Relaxed structures: Pnma Ni2Ge(001) on P6/mmm TaB2(10-12)

4 cells of Ni2Ge(001) on 4 of TaB2(10-12), with [1-10] along [1-210]; the film is strained by +4.0% and −2.8% in the plane and −0.7% along its normal. The learned potential PET-MAD placed the film on the substrate, for up to three pairs of terminations. DFT then relaxed up to 6 Å on each side of the interface, with the rest of the substrate held and the rest of the film rigid, and the same atoms of each slab alone.

The interface (64 B, 32 Ge, 64 Ni and 32 Ta atoms), relaxed in r2SCAN+rVV10:
192
Lattice="-6.1639 0 0 -3.082 -12.5625 0 0 0 38.4" pbc="T T F"
B -6.162 -8.114 6.696
B -3.079 -8.114 6.696
B -6.162 -1.832 6.696
B -3.08 -1.832 6.696
B -7.703 -7.325 6.949
B -4.621 -7.325 6.949
B -4.621 -1.044 6.949
B -1.539 -1.044 6.949
Ta -7.704 -9.589 7.525
Ta -4.622 -9.589 7.525
Ta -4.622 -3.307 7.525
Ta -1.54 -3.307 7.525
B -7.704 -12.039 7.749
B -4.622 -12.039 7.749
B -4.622 -5.758 7.749
B -1.54 -5.758 7.749
B -6.163 -11.296 8.202
B -3.081 -11.296 8.202
B -6.163 -5.014 8.202
B -3.081 -5.014 8.202
Ta -6.163 -7.352 8.882
Ta -3.081 -7.352 8.882
Ta -6.163 -1.071 8.882
Ta -3.081 -1.071 8.882
B -6.164 -9.774 9.311
B -3.082 -9.774 9.311
B -6.164 -3.492 9.311
B -3.082 -3.492 9.311
B -7.705 -8.986 9.774
B -4.623 -8.986 9.774
B -4.623 -2.704 9.774
B -1.541 -2.704 9.774
Ta -7.704 -11.365 10.207
Ta -4.622 -11.365 10.207
Ta -4.622 -5.084 10.207
Ta -1.54 -5.084 10.207
B -7.705 -7.447 10.708
B -4.623 -7.447 10.708
B -4.623 -1.165 10.708
B -1.541 -1.165 10.708
B -6.164 -6.685 11.167
B -3.082 -6.685 11.167
B -6.164 -0.404 11.167
B -3.082 -0.404 11.167
Ta -6.164 -9.073 11.62
Ta -3.082 -9.073 11.62
Ta -6.164 -2.792 11.62
Ta -3.082 -2.792 11.62
B -3.078 -11.451 12.084
B -6.163 -11.447 12.091
B -6.166 -5.167 12.094
B -3.081 -5.169 12.101
B -7.699 -10.693 12.539
B -4.623 -10.694 12.546
B -4.628 -4.42 12.555
B -1.546 -4.42 12.57
Ta -7.7 -6.807 13.037
Ta -4.628 -6.792 13.039
Ta -4.622 -0.533 13.03
Ta -1.539 -0.528 13.029
B -7.7 -9.168 13.498
B -4.618 -9.165 13.491
B -4.628 -2.906 13.5
B -1.544 -2.893 13.511
B -6.163 -8.418 13.989
B -3.076 -8.415 13.972
B -6.174 -2.145 13.973
B -3.083 -2.145 13.968
Ta -6.166 -10.784 14.41
Ta -3.073 -10.792 14.391
Ta -6.181 -4.512 14.444
Ta -3.087 -4.514 14.441
B -6.165 -6.883 14.918
B -3.087 -6.894 14.932
B -6.16 -0.619 14.912
B -3.082 -0.618 14.882
B -7.705 -12.411 15.349
B -4.606 -12.426 15.356
B -4.626 -6.124 15.383
B -1.558 -6.132 15.388
Ta -7.708 -8.484 15.817
Ta -4.611 -8.516 15.77
Ta -4.628 -2.234 15.764
Ta -1.556 -2.232 15.835
B -4.604 -10.851 16.184
B -7.693 -10.824 16.267
B -1.569 -4.588 16.289
B -4.646 -4.57 16.39
B -3.054 -10.088 16.703
B -6.187 -3.854 16.816
B -6.139 -10.052 16.854
B -3.133 -3.839 16.888
Ta -6.171 -12.377 17.044
Ta -6.157 -6.187 17.14
Ta -9.2 -12.462 17.183
Ta -3.135 -6.166 17.201
Ni -4.441 -10.518 18.087
Ni -6.041 -2.291 18.064
Ni -3.402 -2.192 18.078
Ni -7.806 -10.251 18.235
Ni -5.978 -8.527 18.227
Ni -1.546 -4.33 18.27
Ni -2.016 -7.76 18.935
Ni -1.839 -0.342 19.06
Ni -4.423 -6.742 19.2
Ge -7.408 -12.478 19.365
Ge -4.005 -8.959 19.655
Ge -6.619 -6.144 19.741
Ni -3.72 -4.247 19.658
Ge -1.729 -2.568 19.652
Ni -5.82 -10.649 19.953
Ni -3.122 -11.146 20.18
Ni -6.058 -1.132 20.226
Ni -3.654 -1.721 20.689
Ge -7.636 -9.525 20.789
Ni -5.851 -8.129 20.876
Ni -1.458 -4.474 20.908
Ge -3.178 -6.071 21.028
Ge -5.453 -3.224 21.005
Ge -4.809 -12.369 21.3
Ni -5.372 -5.479 21.718
Ni -7.108 -11.728 21.757
Ni -3.271 -8.353 21.827
Ni -1.512 -2.166 21.974
Ni -7.479 -6.786 22.314
Ni -5.047 -10.153 22.381
Ni -3.509 -3.796 22.377
Ni -5.904 -0.518 22.546
Ge -2.87 -10.776 23.036
Ge -3.754 -1.461 23.045
Ge -5.293 -7.718 23.084
Ge -1.353 -4.547 23.185
Ni -7.293 -9.185 23.263
Ni -3.514 -6.191 23.439
Ni -5.738 -3.004 23.421
Ni -5.114 -12.502 23.545
Ni -7.516 -12.1 24.314
Ni -3.664 -8.959 24.314
Ni -5.975 -5.819 24.314
Ni -2.123 -2.678 24.314
Ge -5.756 -10.555 24.675
Ge -1.903 -7.415 24.675
Ge -4.215 -4.274 24.675
Ge -0.362 -1.133 24.675
Ni -3.607 -11.388 25.387
Ni -5.918 -8.248 25.387
Ni -2.066 -5.107 25.387
Ni -4.378 -1.966 25.387
Ni -7.845 -9.818 25.949
Ni -3.993 -6.677 25.949
Ni -6.304 -3.536 25.949
Ni -2.452 -0.396 25.949
Ge -7.683 -12.127 26.662
Ge -3.83 -8.987 26.662
Ge -6.142 -5.846 26.662
Ge -2.289 -2.705 26.662
Ni -5.585 -10.524 26.997
Ni -7.897 -7.384 26.997
Ni -4.044 -4.243 26.997
Ni -6.356 -1.103 26.997
Ni -3.104 -10.872 27.906
Ni -5.416 -7.731 27.906
Ni -1.563 -4.59 27.906
Ni -3.875 -1.45 27.906
Ge -4.878 -12.416 28.24
Ge -7.19 -9.275 28.24
Ge -3.337 -6.135 28.24
Ge -5.649 -2.994 28.24
Ni -7.009 -11.585 28.932
Ni -3.156 -8.444 28.932
Ni -5.468 -5.303 28.932
Ni -1.616 -2.163 28.932
Ni -5.091 -10.022 29.409
Ni -7.403 -6.881 29.409
Ni -3.55 -3.74 29.409
Ni -5.862 -0.6 29.409
Ge -3.063 -10.933 30.306
Ge -5.374 -7.792 30.306
Ge -1.522 -4.652 30.306
Ge -3.833 -1.511 30.306
Ni -7.375 -9.434 30.606
Ni -3.523 -6.293 30.606
Ni -5.834 -3.152 30.606
Ni -1.982 -0.012 30.606
Ni -7.497 -12.069 31.315
Ni -3.645 -8.928 31.315
Ni -5.956 -5.788 31.315
Ni -2.104 -2.647 31.315
Ge -5.607 -10.544 31.744
Ge -7.918 -7.404 31.744
Ge -4.066 -4.263 31.744
Ge -6.377 -1.123 31.744

The strained slab of Pnma Ni2Ge(001) alone (32 Ge and 64 Ni atoms), relaxed in r2SCAN+rVV10:
96
Lattice="-6.1639 0 0 -3.082 -12.5625 0 0 0 26.88" pbc="T T F"
Ni -3.718 -11.506 6.908
Ni -6.028 -8.369 6.919
Ni -2.174 -5.227 6.91
Ni -4.487 -2.086 6.916
Ni -7.872 -9.864 7.221
Ni -4.006 -6.74 7.221
Ni -6.327 -3.584 7.222
Ni -2.466 -0.459 7.219
Ge -7.708 -12.208 7.431
Ge -6.166 -5.928 7.436
Ge -3.87 -9.08 7.47
Ge -2.326 -2.799 7.45
Ni -5.654 -10.579 8.07
Ni -7.945 -7.414 8.084
Ni -4.108 -4.291 8.073
Ni -6.404 -1.131 8.082
Ni -3.136 -10.856 9.084
Ni -5.452 -7.687 9.086
Ni -1.599 -4.563 9.084
Ni -3.911 -1.406 9.085
Ge -7.199 -9.279 9.347
Ge -5.659 -2.995 9.347
Ge -4.897 -12.425 9.35
Ge -3.354 -6.141 9.351
Ni -7.056 -11.604 10.075
Ni -3.203 -8.472 10.06
Ni -5.516 -5.321 10.071
Ni -1.662 -2.188 10.064
Ni -5.137 -10.035 10.599
Ni -7.45 -6.893 10.603
Ni -3.597 -3.753 10.6
Ni -5.909 -0.612 10.603
Ge -2.961 -10.846 11.366
Ge -5.272 -7.708 11.367
Ge -1.42 -4.565 11.366
Ge -3.731 -1.427 11.366
Ni -5.041 -12.447 11.702
Ni -7.352 -9.306 11.7
Ni -3.501 -6.166 11.702
Ni -5.811 -3.025 11.7
Ni -7.521 -12.095 12.554
Ni -3.669 -8.954 12.554
Ni -5.98 -5.814 12.554
Ni -2.128 -2.673 12.554
Ge -5.761 -10.55 12.915
Ge -1.908 -7.41 12.915
Ge -4.22 -4.269 12.915
Ge -0.367 -1.128 12.915
Ni -3.612 -11.383 13.627
Ni -5.923 -8.242 13.627
Ni -2.071 -5.102 13.627
Ni -4.382 -1.961 13.627
Ni -7.85 -9.813 14.189
Ni -3.997 -6.672 14.189
Ni -6.309 -3.531 14.189
Ni -2.457 -0.391 14.189
Ge -7.688 -12.122 14.902
Ge -3.835 -8.982 14.902
Ge -6.147 -5.841 14.902
Ge -2.294 -2.7 14.902
Ni -5.59 -10.519 15.237
Ni -7.901 -7.379 15.237
Ni -4.049 -4.238 15.237
Ni -6.36 -1.097 15.237
Ni -3.109 -10.867 16.146
Ni -5.42 -7.726 16.146
Ni -1.568 -4.585 16.146
Ni -3.879 -1.445 16.146
Ge -4.883 -12.411 16.48
Ge -7.195 -9.27 16.48
Ge -3.342 -6.13 16.48
Ge -5.654 -2.989 16.48
Ni -7.014 -11.579 17.172
Ni -3.161 -8.439 17.172
Ni -5.473 -5.298 17.172
Ni -1.62 -2.158 17.172
Ni -5.096 -10.017 17.649
Ni -7.407 -6.876 17.649
Ni -3.555 -3.735 17.649
Ni -5.866 -0.595 17.649
Ge -3.068 -10.928 18.546
Ge -5.379 -7.787 18.546
Ge -1.527 -4.647 18.546
Ge -3.838 -1.506 18.546
Ni -7.38 -9.428 18.846
Ni -3.528 -6.288 18.846
Ni -5.839 -3.147 18.846
Ni -1.987 -0.007 18.846
Ni -7.502 -12.064 19.555
Ni -3.65 -8.923 19.555
Ni -5.961 -5.782 19.555
Ni -2.109 -2.642 19.555
Ge -5.611 -10.539 19.984
Ge -7.923 -7.399 19.984
Ge -4.071 -4.258 19.984
Ge -6.382 -1.117 19.984

The interface (64 B, 32 Ge, 64 Ni and 32 Ta atoms), relaxed in r2SCAN+rVV10:
192
Lattice="-6.1639 0 0 -3.082 -12.5625 0 0 0 38.4" pbc="T T F"
B -6.162 -8.114 6.774
B -3.079 -8.114 6.774
B -6.162 -1.832 6.774
B -3.08 -1.832 6.774
B -7.703 -7.325 7.028
B -4.621 -7.325 7.028
B -4.621 -1.044 7.028
B -1.539 -1.044 7.028
Ta -7.704 -9.589 7.604
Ta -4.622 -9.589 7.604
Ta -4.622 -3.307 7.604
Ta -1.54 -3.307 7.604
B -7.704 -12.039 7.828
B -4.622 -12.039 7.828
B -4.622 -5.758 7.828
B -1.54 -5.758 7.828
B -6.163 -11.296 8.28
B -3.081 -11.296 8.28
B -6.163 -5.014 8.28
B -3.081 -5.014 8.28
Ta -6.163 -7.352 8.96
Ta -3.081 -7.352 8.96
Ta -6.163 -1.071 8.96
Ta -3.081 -1.071 8.96
B -6.164 -9.774 9.389
B -3.082 -9.774 9.389
B -6.164 -3.492 9.389
B -3.082 -3.492 9.389
B -7.705 -8.986 9.852
B -4.623 -8.986 9.852
B -4.623 -2.704 9.852
B -1.541 -2.704 9.852
Ta -7.704 -11.365 10.286
Ta -4.622 -11.365 10.286
Ta -4.622 -5.084 10.286
Ta -1.54 -5.084 10.286
B -7.705 -7.447 10.787
B -4.623 -7.447 10.787
B -4.623 -1.165 10.787
B -1.541 -1.165 10.787
B -6.164 -6.685 11.245
B -3.082 -6.685 11.245
B -6.164 -0.404 11.245
B -3.082 -0.404 11.245
Ta -6.164 -9.073 11.698
Ta -3.082 -9.073 11.698
Ta -6.164 -2.792 11.698
Ta -3.082 -2.792 11.698
B -3.081 -11.453 12.162
B -6.165 -11.45 12.156
B -6.16 -5.167 12.168
B -3.078 -5.165 12.175
B -7.71 -10.699 12.62
B -4.626 -10.696 12.618
B -4.617 -4.414 12.64
B -1.537 -4.415 12.643
Ta -7.705 -6.796 13.11
Ta -4.621 -6.797 13.123
Ta -4.616 -0.537 13.109
Ta -1.545 -0.522 13.118
B -7.71 -9.164 13.564
B -4.628 -9.168 13.559
B -4.615 -2.893 13.592
B -1.536 -2.888 13.59
B -3.086 -8.413 14.045
B -6.178 -8.418 14.05
B -6.162 -2.142 14.064
B -3.074 -2.144 14.085
Ta -6.18 -10.797 14.466
Ta -3.087 -10.788 14.456
Ta -6.156 -4.513 14.504
Ta -3.065 -4.518 14.514
B -6.166 -6.884 15.013
B -3.08 -6.88 15.012
B -6.167 -0.614 14.986
B -3.077 -0.602 15.013
B -7.702 -12.408 15.43
B -4.637 -12.398 15.436
B -4.615 -6.123 15.468
B -1.534 -6.132 15.476
Ta -4.646 -8.514 15.824
Ta -7.718 -8.491 15.86
Ta -4.612 -2.22 15.902
Ta -1.527 -2.221 15.91
B -7.723 -10.83 16.286
B -1.514 -4.595 16.349
B -4.66 -10.829 16.365
B -4.594 -4.566 16.424
B -6.203 -10.089 16.787
B -3.178 -10.052 16.831
B -6.1 -3.842 16.821
B -3.05 -3.82 16.915
Ta -3.077 -12.334 17.137
Ta -6.178 -12.399 17.271
Ta -6.094 -6.201 17.297
Ta -3.124 -6.099 17.255
Ni -7.838 -10.221 18.175
Ni -1.324 -4.01 18.219
Ni -3.187 -2.319 18.305
Ni -3.89 -8.677 18.406
Ge -7.95 -7.798 18.641
Ge -5.226 -3.212 18.907
Ge -1.175 -1.23 18.89
Ge -5.628 -10.223 19.003
Ni -4.958 -0.761 19.152
Ni -3.663 -11.317 19.451
Ni -4.487 -6.407 19.54
Ni -2.965 -4.599 19.821
Ni -6.158 -8.102 19.913
Ge -6.787 -5.54 19.973
Ni -2.784 -0.048 20.11
Ni -8.287 -9.342 20.413
Ni -0.916 -2.945 20.375
Ge -7.939 -11.593 20.821
Ge -4.195 -8.486 21.008
Ni -2.204 -6.912 21.04
Ni -5.052 -4.307 21.013
Ge -3.13 -2.609 21.03
Ni -0.451 -0.601 21.19
Ni -5.973 -10.204 21.298
Ni -5.767 -6.755 21.946
Ni -1.632 -4.522 22.034
Ni -3.536 -10.524 22.087
Ni -4.214 -0.892 22.081
Ge -3.659 -5.628 22.342
Ge -5.216 -12.09 22.416
Ge -7.3 -8.579 22.416
Ge -5.909 -2.554 22.377
Ni -1.911 -1.826 22.999
Ni -3.457 -7.958 23.144
Ni -7.359 -11.053 23.176
Ni -5.73 -4.769 23.353
Ni -3.823 -3.266 23.59
Ni -5.377 -9.552 23.707
Ni -7.691 -6.433 23.676
Ni -6.171 -0.148 23.68
Ge -3.228 -10.376 24.393
Ge -5.54 -7.235 24.393
Ge -1.687 -4.094 24.393
Ge -3.998 -0.954 24.393
Ni -5.321 -11.971 24.752
Ni -7.632 -8.831 24.752
Ni -3.78 -5.69 24.752
Ni -6.091 -2.549 24.752
Ni -7.791 -11.622 25.604
Ni -3.939 -8.482 25.604
Ni -6.25 -5.341 25.604
Ni -2.398 -2.2 25.604
Ge -6.031 -10.078 25.964
Ge -2.178 -6.937 25.964
Ge -4.49 -3.796 25.964
Ge -0.637 -0.656 25.964
Ni -3.882 -10.911 26.677
Ni -6.194 -7.77 26.677
Ni -2.341 -4.629 26.677
Ni -4.653 -1.489 26.677
Ni -5.819 -12.487 27.178
Ni -8.131 -9.346 27.178
Ni -4.278 -6.206 27.178
Ni -6.59 -3.065 27.178
Ge -7.939 -11.635 27.985
Ge -4.087 -8.495 27.985
Ge -6.398 -5.354 27.985
Ge -2.546 -2.213 27.985
Ni -5.859 -10.043 28.282
Ni -2.007 -6.902 28.282
Ni -4.318 -3.761 28.282
Ni -0.466 -0.621 28.282
Ni -3.372 -10.386 29.173
Ni -5.684 -7.245 29.173
Ni -1.831 -4.105 29.173
Ni -4.143 -0.964 29.173
Ge -5.176 -11.952 29.442
Ge -7.488 -8.812 29.442
Ge -3.635 -5.671 29.442
Ge -5.947 -2.531 29.442
Ni -7.317 -11.102 30.383
Ni -3.464 -7.961 30.383
Ni -5.776 -4.821 30.383
Ni -1.923 -1.68 30.383
Ni -5.357 -9.527 30.694
Ni -7.668 -6.386 30.694
Ni -3.816 -3.246 30.694
Ni -6.127 -0.105 30.694
Ge -3.268 -10.376 31.573
Ge -5.579 -7.235 31.573
Ge -1.727 -4.095 31.573
Ge -4.038 -0.954 31.573
Ni -5.268 -11.929 31.663
Ni -7.579 -8.789 31.663
Ni -3.727 -5.648 31.663
Ni -6.038 -2.507 31.663

The strained slab of Pnma Ni2Ge(001) alone (32 Ge and 64 Ni atoms), relaxed in r2SCAN+rVV10:
96
Lattice="-6.1639 0 0 -3.082 -12.5625 0 0 0 26.88" pbc="T T F"
Ni -7.814 -11.648 6.953
Ge -5.976 -10.062 7.025
Ni -3.961 -8.507 6.952
Ge -2.123 -6.921 7.025
Ni -6.273 -5.365 6.952
Ge -4.435 -3.78 7.025
Ni -2.42 -2.225 6.953
Ge -0.582 -0.64 7.025
Ni -3.878 -10.897 7.901
Ni -6.19 -7.756 7.9
Ni -2.337 -4.615 7.901
Ni -4.648 -1.475 7.901
Ni -5.766 -12.47 8.213
Ni -8.077 -9.33 8.212
Ni -4.225 -6.189 8.212
Ni -6.536 -3.049 8.212
Ge -7.941 -11.642 9.167
Ge -4.088 -8.501 9.166
Ge -6.4 -5.362 9.167
Ge -2.548 -2.221 9.167
Ni -5.897 -10.055 9.446
Ni -2.045 -6.915 9.445
Ni -4.356 -3.775 9.445
Ni -0.504 -0.634 9.446
Ni -3.423 -10.43 10.323
Ni -5.735 -7.291 10.323
Ni -1.882 -4.15 10.323
Ni -4.194 -1.009 10.323
Ge -5.201 -11.963 10.633
Ge -7.514 -8.823 10.633
Ge -3.66 -5.682 10.633
Ge -5.972 -2.542 10.633
Ni -7.321 -11.106 11.402
Ni -3.469 -7.965 11.402
Ni -5.78 -4.825 11.402
Ni -1.928 -1.684 11.402
Ni -5.406 -9.541 11.944
Ni -7.718 -6.4 11.944
Ni -3.865 -3.259 11.943
Ni -6.176 -0.118 11.944
Ge -3.26 -10.367 12.656
Ge -5.571 -7.226 12.656
Ge -1.718 -4.086 12.656
Ge -4.03 -0.945 12.656
Ni -5.352 -11.963 13.016
Ni -7.664 -8.822 13.016
Ni -3.811 -5.681 13.016
Ni -6.123 -2.541 13.016
Ni -7.823 -11.614 13.868
Ni -3.97 -8.473 13.868
Ni -6.282 -5.333 13.868
Ni -2.429 -2.192 13.868
Ge -6.062 -10.069 14.228
Ge -2.21 -6.929 14.228
Ge -4.521 -3.788 14.228
Ge -0.669 -0.647 14.228
Ni -3.914 -10.902 14.941
Ni -6.225 -7.761 14.941
Ni -2.373 -4.621 14.941
Ni -4.684 -1.48 14.941
Ni -5.851 -12.478 15.442
Ni -8.162 -9.338 15.442
Ni -4.31 -6.197 15.442
Ni -6.621 -3.057 15.442
Ge -7.971 -11.627 16.249
Ge -4.118 -8.486 16.249
Ge -6.43 -5.346 16.249
Ge -2.577 -2.205 16.249
Ni -5.891 -10.034 16.546
Ni -2.038 -6.894 16.546
Ni -4.35 -3.753 16.546
Ni -0.497 -0.612 16.546
Ni -3.404 -10.377 17.437
Ni -5.715 -7.237 17.437
Ni -1.863 -4.096 17.437
Ni -4.174 -0.955 17.437
Ge -5.207 -11.944 17.706
Ge -7.519 -8.803 17.706
Ge -3.667 -5.663 17.706
Ge -5.978 -2.522 17.706
Ni -7.348 -11.093 18.646
Ni -3.496 -7.953 18.646
Ni -5.807 -4.812 18.646
Ni -1.955 -1.671 18.646
Ni -5.388 -9.518 18.958
Ni -7.7 -6.378 18.958
Ni -3.847 -3.237 18.958
Ni -6.159 -0.097 18.958
Ge -3.3 -10.367 19.837
Ge -5.611 -7.227 19.837
Ge -1.759 -4.086 19.837
Ge -4.07 -0.946 19.837
Ni -5.299 -11.921 19.927
Ni -7.611 -8.78 19.927
Ni -3.758 -5.639 19.927
Ni -6.07 -2.499 19.927

The interface (64 B, 32 Ge, 64 Ni and 32 Ta atoms), relaxed in r2SCAN+rVV10:
192
Lattice="-6.1639 0 0 -3.082 -12.5625 0 0 0 38.4" pbc="T T F"
Ta -6.166 -11.98 6.871
Ta -3.084 -11.98 6.871
Ta -6.166 -5.699 6.871
Ta -3.084 -5.699 6.871
B -6.163 -8.05 7.217
B -3.081 -8.05 7.217
B -6.163 -1.769 7.217
B -3.081 -1.769 7.217
B -7.704 -7.361 7.381
B -4.622 -7.361 7.381
B -4.622 -1.079 7.381
B -1.54 -1.079 7.381
Ta -7.704 -9.623 8.144
Ta -4.622 -9.623 8.144
Ta -4.622 -3.342 8.144
Ta -1.54 -3.342 8.144
B -7.705 -12.041 8.584
B -4.623 -12.041 8.584
B -4.623 -5.76 8.584
B -1.541 -5.76 8.584
B -6.164 -11.257 9.032
B -3.082 -11.257 9.032
B -6.164 -4.976 9.032
B -3.082 -4.976 9.032
Ta -6.163 -7.349 9.515
Ta -3.081 -7.349 9.515
Ta -6.163 -1.068 9.515
Ta -3.081 -1.068 9.515
B -6.164 -9.723 9.975
B -3.082 -9.723 9.975
B -6.164 -3.441 9.975
B -3.082 -3.441 9.975
B -7.705 -8.955 10.432
B -4.623 -8.955 10.432
B -4.623 -2.674 10.432
B -1.541 -2.674 10.432
Ta -7.704 -11.339 10.885
Ta -4.622 -11.339 10.885
Ta -4.622 -5.058 10.885
Ta -1.54 -5.058 10.885
B -7.705 -7.438 11.365
B -4.623 -7.438 11.365
B -4.623 -1.157 11.365
B -1.541 -1.157 11.365
B -6.164 -6.689 11.833
B -3.082 -6.689 11.833
B -6.164 -0.407 11.833
B -3.082 -0.407 11.833
Ta -6.168 -9.062 12.306
Ta -3.086 -9.056 12.319
Ta -6.158 -2.795 12.31
Ta -3.079 -2.8 12.321
B -6.167 -11.437 12.749
B -3.087 -11.436 12.76
B -6.157 -5.169 12.782
B -3.078 -5.163 12.785
B -7.718 -10.67 13.219
B -4.626 -10.671 13.22
B -4.612 -4.404 13.255
B -1.528 -4.41 13.25
Ta -7.699 -6.783 13.706
Ta -4.632 -6.782 13.7
Ta -4.62 -0.498 13.662
Ta -1.536 -0.516 13.673
B -7.721 -9.149 14.184
B -4.635 -9.147 14.182
B -4.607 -2.888 14.207
B -1.523 -2.893 14.187
B -6.183 -8.392 14.651
B -3.098 -8.398 14.7
B -6.132 -2.134 14.65
B -3.076 -2.133 14.66
Ta -6.178 -10.774 15.033
Ta -3.1 -10.768 15.088
Ta -6.144 -4.501 15.13
Ta -3.037 -4.52 15.171
B -6.151 -0.599 15.526
B -3.081 -0.595 15.519
B -6.164 -6.882 15.632
B -3.077 -6.878 15.667
B -7.708 -12.387 15.982
B -4.62 -12.395 15.97
B -4.567 -6.124 16.046
B -1.541 -6.177 16.225
Ta -1.497 -2.213 16.409
Ta -7.733 -8.544 16.494
Ta -4.689 -8.536 16.48
Ta -4.58 -2.174 16.541
B -4.678 -10.871 16.933
B -7.763 -10.898 16.971
B -4.533 -4.545 16.958
B -1.513 -4.666 17.134
B -6.265 -10.114 17.309
Ni -6.14 -12.283 17.378
Ni -3.103 -12.304 17.396
B -6.114 -3.822 17.428
B -3.162 -10.183 17.54
Ni -5.887 -5.965 17.533
B -2.992 -3.776 17.479
Ni -3.297 -8.491 18.582
Ni -1.717 -6.617 18.594
Ni -2.661 -2.081 18.657
Ni -4.56 -3.69 18.799
Ge -6.33 -1.99 18.811
Ni -5.144 -10.229 18.89
Ge -3.886 -6.033 19.14
Ni -1.167 -4.156 19.147
Ni -4.575 -0.599 19.059
Ge -7.361 -9.056 19.398
Ni -2.921 -10.816 19.592
Ni -5.497 -7.621 19.608
Ge -5.459 -12.507 19.698
Ni -6.831 -10.95 20.676
Ni -2.854 -7.549 20.703
Ni -5.223 -4.865 20.71
Ge -3.189 -3.193 20.749
Ge -7.071 -6.164 20.803
Ni -1.365 -1.746 20.758
Ge -4.447 -9.306 20.925
Ge -5.493 -0.006 21.043
Ni -5.239 -2.362 21.596
Ni -4.503 -11.636 21.65
Ni -6.766 -8.513 21.677
Ni -2.979 -5.331 21.743
Ni -1.024 -3.907 22.077
Ni -3.366 -0.706 22.139
Ni -2.547 -10.129 22.223
Ni -4.876 -6.976 22.183
Ge -6.553 -10.95 22.961
Ge -2.704 -7.816 22.98
Ge -5.033 -4.653 22.983
Ge -1.194 -1.563 22.998
Ni -7.095 -6.24 23.232
Ni -3.224 -3.092 23.199
Ni -4.787 -9.388 23.267
Ni -5.582 -0.013 23.336
Ni -4.96 -12.197 24.142
Ni -7.271 -9.056 24.142
Ni -3.419 -5.915 24.142
Ni -5.73 -2.775 24.142
Ge -3.199 -10.652 24.502
Ge -5.511 -7.511 24.502
Ge -1.658 -4.371 24.502
Ge -3.97 -1.23 24.502
Ni -7.215 -11.485 25.215
Ni -3.362 -8.344 25.215
Ni -5.674 -5.204 25.215
Ni -1.821 -2.063 25.215
Ni -5.289 -9.914 25.776
Ni -7.6 -6.774 25.776
Ni -3.748 -3.633 25.776
Ni -6.059 -0.492 25.776
Ge -5.126 -12.224 26.489
Ge -7.438 -9.083 26.489
Ge -3.585 -5.943 26.489
Ge -5.897 -2.802 26.489
Ni -3.029 -10.621 26.825
Ni -5.34 -7.48 26.825
Ni -1.488 -4.34 26.825
Ni -3.799 -1.199 26.825
Ni -6.712 -10.968 27.734
Ni -2.859 -7.828 27.734
Ni -5.171 -4.687 27.734
Ni -1.318 -1.546 27.734
Ge -8.486 -12.513 28.068
Ge -4.633 -9.372 28.068
Ge -6.945 -6.231 28.068
Ge -3.093 -3.091 28.068
Ni -4.453 -11.681 28.76
Ni -6.764 -8.541 28.76
Ni -2.912 -5.4 28.76
Ni -5.223 -2.259 28.76
Ni -2.535 -10.118 29.237
Ni -4.846 -6.978 29.237
Ni -0.994 -3.837 29.237
Ni -3.305 -0.696 29.237
Ge -6.67 -11.03 30.134
Ge -2.818 -7.889 30.134
Ge -5.129 -4.748 30.134
Ge -1.277 -1.608 30.134
Ni -4.819 -9.53 30.433
Ni -7.131 -6.39 30.433
Ni -3.278 -3.249 30.433
Ni -5.59 -0.108 30.433
Ni -4.941 -12.165 31.143
Ni -7.252 -9.025 31.143
Ni -3.4 -5.884 31.143
Ni -5.711 -2.744 31.143
Ge -3.05 -10.641 31.572
Ge -5.362 -7.5 31.572
Ge -1.509 -4.36 31.572
Ge -3.821 -1.219 31.572
